Relaxed surfaces of CdAs2O6 (P-31m)

Miller indices refer to the conventional cell with roughly a = 4.8 Å, c = 4.9 Å. A slab's termination, or an adsorbate's site, needn't be the most stable one. Unless it was free, the lattice is the bulk crystal's, which may come from another functional.

A (10-11) slab (6 As, 3 Cd and 18 O atoms), relaxed in r2SCAN:
27
Lattice="4.8452 0 0 2.4226 6.4537 0 0 0 22.8782" pbc="T T F"
O 3.914 0.103 7.214
O 2.917 2.578 7.221
As 2.53 1.083 7.882
O 3.979 5.914 7.867
Cd 4.672 3.663 8.244
O 0.899 1.633 8.523
As 0.029 0.007 8.713
O 1.828 4.769 9.133
O 3.381 0.933 9.42
O 3.931 3.757 10.392
O 3.071 6.317 10.441
As 2.418 4.667 10.879
O 1.505 3.105 11.195
Cd 2.423 0.997 11.439
O 5.763 5.343 11.683
As 4.85 3.781 11.999
O 4.197 2.13 12.437
O 3.337 4.691 12.486
O 1.464 1.062 13.458
O 5.44 3.679 13.745
As 4.816 1.987 14.166
O 3.946 0.361 14.356
Cd 2.596 4.784 14.634
As 2.315 0.911 14.996
O 3.289 2.534 15.012
O 0.932 1.891 15.664
O 4.351 5.87 15.658

A (10-11) slab with CO added as an adsorbate (12 As, 1 C, 6 Cd and 37 O atoms), relaxed in r2SCAN with the first 32 atoms held:
56
Lattice="2.4226 6.4537 0 -9.6905 0 0 0 0 22.8782" pbc="T T F"
O -5.777 0.103 5.964
O -0.932 0.103 5.964
O -6.773 2.578 5.971
O -1.928 2.578 5.971
As -7.16 1.083 6.632
As -2.315 1.083 6.632
O -5.712 5.914 6.617
O -0.867 5.914 6.617
Cd -5.019 3.663 6.994
Cd -0.174 3.663 6.994
O -8.792 1.633 7.273
O -3.946 1.633 7.273
As -9.662 0.007 7.463
As -4.816 0.007 7.463
O -7.863 4.769 7.883
O -3.017 4.769 7.883
O -6.309 0.933 8.17
O -1.464 0.933 8.17
O -5.76 3.757 9.142
O -0.914 3.757 9.142
O -6.62 6.317 9.191
O -1.774 6.317 9.191
As -7.272 4.667 9.629
As -2.427 4.667 9.629
O -8.186 3.105 9.945
O -3.34 3.105 9.945
Cd -7.268 0.997 10.189
Cd -2.423 0.997 10.189
O -3.927 5.343 10.433
O 0.918 5.343 10.433
As -4.841 3.781 10.749
As 0.004 3.781 10.749
O -5.489 2.126 11.182
O -0.638 2.125 11.178
O -6.353 4.691 11.235
O -1.51 4.684 11.247
O -3.371 1.049 12.215
O -8.205 1.061 12.209
O -4.252 3.677 12.489
O 0.594 3.673 12.497
As -4.863 1.989 12.909
As -0.013 1.971 12.901
O -0.876 0.349 13.069
O -5.736 0.374 13.107
Cd -7.091 4.788 13.374
Cd -2.218 4.791 13.433
As -7.358 0.925 13.749
As -2.501 0.917 13.745
O -6.388 2.546 13.769
O -1.532 2.506 13.768
O -8.749 1.889 14.409
O -3.901 1.896 14.41
O -5.329 5.887 14.428
O -0.428 5.902 14.464
C -3.248 4.494 15.596
O -3.664 4.35 16.627

A (10-11) slab with CO added as an adsorbate (12 As, 1 C, 6 Cd and 37 O atoms), relaxed in r2SCAN with the first 32 atoms held:
56
Lattice="2.4226 6.4537 0 -9.6905 0 0 0 0 22.8782" pbc="T T F"
O -5.777 0.103 5.964
O -0.932 0.103 5.964
O -6.773 2.578 5.971
O -1.928 2.578 5.971
As -7.16 1.083 6.632
As -2.315 1.083 6.632
O -5.712 5.914 6.617
O -0.867 5.914 6.617
Cd -5.019 3.663 6.994
Cd -0.174 3.663 6.994
O -8.792 1.633 7.273
O -3.946 1.633 7.273
As -9.662 0.007 7.463
As -4.816 0.007 7.463
O -7.863 4.769 7.883
O -3.017 4.769 7.883
O -6.309 0.933 8.17
O -1.464 0.933 8.17
O -5.76 3.757 9.142
O -0.914 3.757 9.142
O -6.62 6.317 9.191
O -1.774 6.317 9.191
As -7.272 4.667 9.629
As -2.427 4.667 9.629
O -8.186 3.105 9.945
O -3.34 3.105 9.945
Cd -7.268 0.997 10.189
Cd -2.423 0.997 10.189
O -3.927 5.343 10.433
O 0.918 5.343 10.433
As -4.841 3.781 10.749
As 0.004 3.781 10.749
O -5.425 2.101 11.202
O -0.646 2.136 11.163
O -6.35 4.687 11.224
O -1.513 4.707 11.234
O -8.169 1.078 12.21
O -3.317 1.063 12.446
O -4.305 3.724 12.484
O 0.595 3.689 12.479
As -0.025 1.976 12.893
As -4.832 1.992 12.962
O -0.822 0.392 13.089
O -5.696 0.386 13.206
Cd -2.504 4.695 13.248
Cd -7.005 4.882 13.348
O -6.411 2.579 13.722
O -1.508 2.659 13.744
As -7.363 0.988 13.768
As -2.459 1.109 14.085
O -8.753 1.939 14.412
O -3.989 2.131 14.504
O -5.279 5.94 14.469
O -2.328 5.18 15.618
C -2.9 6 16.227
O -5.848 0.351 16.861

A (10-11) slab with H2O added as an adsorbate (12 As, 6 Cd, 2 H and 37 O atoms), relaxed in r2SCAN with the first 32 atoms held:
57
Lattice="2.4226 6.4537 0 -9.6905 0 0 0 0 22.8782" pbc="T T F"
O -5.777 0.103 5.964
O -0.932 0.103 5.964
O -6.773 2.578 5.971
O -1.928 2.578 5.971
As -7.16 1.083 6.632
As -2.315 1.083 6.632
O -5.712 5.914 6.617
O -0.867 5.914 6.617
Cd -5.019 3.663 6.994
Cd -0.174 3.663 6.994
O -8.792 1.633 7.273
O -3.946 1.633 7.273
As -9.662 0.007 7.463
As -4.816 0.007 7.463
O -7.863 4.769 7.883
O -3.017 4.769 7.883
O -6.309 0.933 8.17
O -1.464 0.933 8.17
O -5.76 3.757 9.142
O -0.914 3.757 9.142
O -6.62 6.317 9.191
O -1.774 6.317 9.191
As -7.272 4.667 9.629
As -2.427 4.667 9.629
O -8.186 3.105 9.945
O -3.34 3.105 9.945
Cd -7.268 0.997 10.189
Cd -2.423 0.997 10.189
O -3.927 5.343 10.433
O 0.918 5.343 10.433
As -4.841 3.781 10.749
As 0.004 3.781 10.749
O -5.485 2.111 11.175
O -0.627 2.123 11.175
O -6.355 4.688 11.236
O -1.507 4.68 11.251
O -3.361 1.034 12.23
O -8.185 1.064 12.213
O -4.256 3.666 12.481
O 0.59 3.677 12.499
As -4.855 1.988 12.899
As 0.002 1.965 12.893
O -0.855 0.35 13.043
O -5.729 0.378 13.13
Cd -7.117 4.785 13.372
Cd -2.08 4.826 13.494
As -7.344 0.946 13.756
As -2.467 0.93 13.753
O -1.51 2.496 13.775
O -6.375 2.561 13.772
O -8.735 1.907 14.404
O -3.894 1.885 14.413
O -5.359 5.92 14.451
O -0.34 5.925 14.505
H -4.14 4.978 15.115
H -3.585 3.517 15.217
O -3.32 4.453 15.298

A (10-11) slab with H2O added as an adsorbate (12 As, 6 Cd, 2 H and 37 O atoms), relaxed in r2SCAN with the first 32 atoms held:
57
Lattice="2.4226 6.4537 0 -9.6905 0 0 0 0 22.8782" pbc="T T F"
O -5.777 0.103 5.964
O -0.932 0.103 5.964
O -6.773 2.578 5.971
O -1.928 2.578 5.971
As -7.16 1.083 6.632
As -2.315 1.083 6.632
O -5.712 5.914 6.617
O -0.867 5.914 6.617
Cd -5.019 3.663 6.994
Cd -0.174 3.663 6.994
O -8.792 1.633 7.273
O -3.946 1.633 7.273
As -9.662 0.007 7.463
As -4.816 0.007 7.463
O -7.863 4.769 7.883
O -3.017 4.769 7.883
O -6.309 0.933 8.17
O -1.464 0.933 8.17
O -5.76 3.757 9.142
O -0.914 3.757 9.142
O -6.62 6.317 9.191
O -1.774 6.317 9.191
As -7.272 4.667 9.629
As -2.427 4.667 9.629
O -8.186 3.105 9.945
O -3.34 3.105 9.945
Cd -7.268 0.997 10.189
Cd -2.423 0.997 10.189
O -3.927 5.343 10.433
O 0.918 5.343 10.433
As -4.841 3.781 10.749
As 0.004 3.781 10.749
O -5.484 2.125 11.176
O -0.641 2.124 11.179
O -6.354 4.685 11.246
O -1.509 4.691 11.237
O -8.212 1.039 12.222
O -3.365 1.054 12.21
O -4.26 3.674 12.497
O 0.593 3.676 12.488
As -4.866 1.965 12.898
As -0.013 1.99 12.907
O -5.72 0.347 13.067
O -0.903 0.384 13.102
Cd -7.01 4.758 13.432
Cd -2.268 4.793 13.371
As -2.509 0.956 13.743
As -7.349 0.924 13.763
O -6.377 2.502 13.769
O -1.545 2.566 13.763
O -8.759 1.884 14.41
O -3.904 1.906 14.402
O -5.239 5.918 14.51
O -0.492 5.931 14.468
H 0.833 5.225 15.251
O 1.724 4.84 15.461
H -7.475 5.513 15.948

A (10-11) slab (12 As, 6 Cd and 36 O atoms), relaxed in HSE06+D4 with the first 32 atoms held:
54
Lattice="2.4226 6.4537 0 -9.6905 0 0 0 0 22.8782" pbc="T T F"
O -5.777 0.103 5.964
O -0.932 0.103 5.964
O -6.773 2.578 5.971
O -1.928 2.578 5.971
As -7.16 1.083 6.632
As -2.315 1.083 6.632
O -5.712 5.914 6.617
O -0.867 5.914 6.617
Cd -5.019 3.663 6.994
Cd -0.174 3.663 6.994
O -8.792 1.633 7.273
O -3.946 1.633 7.273
As -9.662 0.007 7.463
As -4.816 0.007 7.463
O -7.863 4.769 7.883
O -3.017 4.769 7.883
O -6.309 0.933 8.17
O -1.464 0.933 8.17
O -5.76 3.757 9.142
O -0.914 3.757 9.142
O -6.62 6.317 9.191
O -1.774 6.317 9.191
As -7.272 4.667 9.629
As -2.427 4.667 9.629
O -8.186 3.105 9.945
O -3.34 3.105 9.945
Cd -7.268 0.997 10.189
Cd -2.423 0.997 10.189
O -3.927 5.343 10.433
O 0.918 5.343 10.433
As -4.841 3.781 10.749
As 0.004 3.781 10.749
O -5.494 2.14 11.172
O -0.649 2.14 11.172
O -6.353 4.683 11.222
O -1.508 4.683 11.222
O -8.237 1.068 12.18
O -3.392 1.068 12.18
O -4.265 3.672 12.475
O 0.581 3.672 12.475
As -4.881 1.985 12.882
As -0.036 1.985 12.882
O -5.75 0.376 13.066
O -0.905 0.376 13.066
Cd -7.068 4.819 13.35
Cd -2.223 4.819 13.35
As -7.375 0.935 13.7
As -2.53 0.935 13.7
O -6.407 2.526 13.723
O -1.562 2.526 13.723
O -8.76 1.895 14.364
O -3.915 1.895 14.364
O -5.334 5.903 14.373
O -0.488 5.903 14.373

A (10-11) slab with H2O added as an adsorbate (12 As, 6 Cd, 2 H and 37 O atoms), relaxed in HSE06+D4 with the first 32 atoms held:
57
Lattice="2.4226 6.4537 0 -9.6905 0 0 0 0 22.8782" pbc="T T F"
O -5.777 0.103 5.964
O -0.932 0.103 5.964
O -6.773 2.578 5.971
O -1.928 2.578 5.971
As -7.16 1.083 6.632
As -2.315 1.083 6.632
O -5.712 5.914 6.617
O -0.867 5.914 6.617
Cd -5.019 3.663 6.994
Cd -0.174 3.663 6.994
O -8.792 1.633 7.273
O -3.946 1.633 7.273
As -9.662 0.007 7.463
As -4.816 0.007 7.463
O -7.863 4.769 7.883
O -3.017 4.769 7.883
O -6.309 0.933 8.17
O -1.464 0.933 8.17
O -5.76 3.757 9.142
O -0.914 3.757 9.142
O -6.62 6.317 9.191
O -1.774 6.317 9.191
As -7.272 4.667 9.629
As -2.427 4.667 9.629
O -8.186 3.105 9.945
O -3.34 3.105 9.945
Cd -7.268 0.997 10.189
Cd -2.423 0.997 10.189
O -3.927 5.343 10.433
O 0.918 5.343 10.433
As -4.841 3.781 10.749
As 0.004 3.781 10.749
O -5.491 2.125 11.159
O -0.633 2.137 11.165
O -6.355 4.682 11.222
O -1.505 4.675 11.237
O -8.202 1.076 12.182
O -3.375 1.052 12.198
O -4.272 3.658 12.462
O 0.584 3.669 12.479
As -4.869 1.989 12.867
As -0.008 1.966 12.863
O -0.868 0.369 13.003
O -5.741 0.396 13.083
Cd -7.12 4.814 13.329
Cd -2.073 4.85 13.46
As -7.349 0.965 13.706
As -2.476 0.954 13.704
O -1.518 2.492 13.739
O -6.388 2.551 13.733
O -8.742 1.902 14.358
O -3.9 1.891 14.363
O -5.356 5.939 14.393
O -0.346 5.954 14.453
H -4.157 4.99 15.039
H -3.59 3.532 15.167
O -3.338 4.469 15.23
